Relaxed surfaces of PtAg2 (Cmcm)

Miller indices refer to the conventional cell with roughly a = 4.0 Å, b = 12.1 Å, c = 4.0 Å. A slab's termination, or an adsorbate's site, needn't be the most stable one. Unless it was free, the lattice is the bulk crystal's, which may come from another functional.

A (131) slab (20 Ag and 10 Pt atoms), relaxed in r2SCAN+rVV10:
30
Lattice="5.7397 0 0 1.3695 7.3015 0 0 0 23.7213" pbc="T T F"
Ag 2.145 0.353 7.16
Ag 0.681 2.786 7.18
Ag 3.605 2.799 7.181
Ag 2.11 5.223 7.182
Pt 5.011 0.327 7.277
Pt 4.998 5.297 7.334
Ag 0.759 1.108 9.531
Ag 3.605 1.106 9.546
Ag 5.037 3.523 9.54
Pt 2.161 3.559 9.526
Pt 3.567 5.933 9.536
Ag 6.469 5.973 9.579
Pt 6.492 4.25 11.837
Ag 2.211 1.858 11.857
Pt 5.074 1.895 11.884
Ag 3.615 4.287 11.864
Ag 2.167 6.728 11.865
Ag 5.029 6.719 11.856
Ag 5.097 0.172 14.142
Pt 2.26 0.213 14.186
Ag 0.79 2.622 14.181
Pt 3.666 2.586 14.196
Ag 2.222 5.039 14.176
Ag 5.068 5.037 14.19
Pt 0.829 0.848 16.387
Pt 6.556 5.818 16.444
Ag 3.716 0.922 16.539
Ag 2.222 3.346 16.54
Ag 5.146 3.359 16.541
Ag 3.682 5.792 16.561

A (010) slab (12 Ag and 6 Pt atoms), relaxed in r2SCAN+rVV10 with the first 6 atoms held:
18
Lattice="4.0277 0 0 0 4.0893 0 0 0 30.1352" pbc="T T F"
Ag 3.021 0 13.098
Ag 1.007 2.045 13.098
Pt 1.007 0 15.106
Ag 3.021 2.045 15.057
Pt 3.021 0 16.988
Ag 1.007 2.045 17.037
Ag 1.007 0 7.205
Ag 3.021 2.045 7.207
Ag 3.021 0 9.152
Pt 1.007 2.045 9.169
Ag 1.007 0 11.123
Pt 3.021 2.045 11.096
Ag 1.007 0 19
Ag 3.021 2.045 19.001
Ag 3.021 0 20.957
Pt 1.007 2.045 21.02
Pt 3.021 2.045 22.78
Ag 1.007 0 23.046

A (110) slab (16 Ag and 8 Pt atoms), relaxed in r2SCAN+rVV10:
24
Lattice="4.0277 0 0 0 6.2423 0 0 0 29.2062" pbc="T T F"
Ag 3.021 6.023 7.283
Ag 1.007 4.069 7.857
Pt 3.021 2.255 8.565
Pt 1.007 0.514 9.01
Ag 3.021 4.809 9.766
Ag 1.007 2.944 10.437
Ag 3.021 1.065 11.068
Ag 1.007 5.475 11.684
Pt 3.021 3.574 12.368
Pt 1.007 1.79 12.988
Ag 3.021 6.136 13.633
Ag 1.007 4.287 14.274
Ag 3.021 2.411 14.932
Ag 1.007 0.562 15.573
Pt 3.021 4.907 16.219
Pt 1.007 3.124 16.838
Ag 3.021 1.223 17.522
Ag 1.007 5.632 18.138
Ag 3.021 3.753 18.769
Ag 1.007 1.888 19.44
Pt 3.021 6.183 20.197
Pt 1.007 4.442 20.641
Ag 3.021 2.628 21.349
Ag 1.007 0.674 21.923

A (001) slab (16 Ag and 8 Pt atoms), relaxed in r2SCAN+rVV10:
24
Lattice="4.0893 0 0 2.0447 5.8979 0 0 0 28.4968" pbc="T T F"
Ag 4.089 4.974 7.147
Ag 2.045 2.915 7.163
Pt 4.089 0.972 7.333
Ag 2.045 0.991 9.242
Ag 4.089 2.998 9.195
Pt 2.045 4.935 9.182
Pt 4.089 0.944 11.225
Ag 2.045 2.955 11.226
Ag 4.089 4.91 11.231
Ag 2.045 0.991 13.239
Ag 4.089 2.948 13.24
Pt 2.045 4.956 13.242
Pt 4.089 0.942 15.255
Ag 2.045 2.95 15.257
Ag 4.089 4.907 15.258
Ag 2.045 0.988 17.266
Ag 4.089 2.943 17.271
Pt 2.045 4.954 17.272
Pt 4.089 0.963 19.315
Ag 2.045 2.9 19.302
Ag 4.089 4.907 19.255
Pt 2.045 4.926 21.164
Ag 2.045 0.924 21.35
Ag 4.089 2.983 21.334
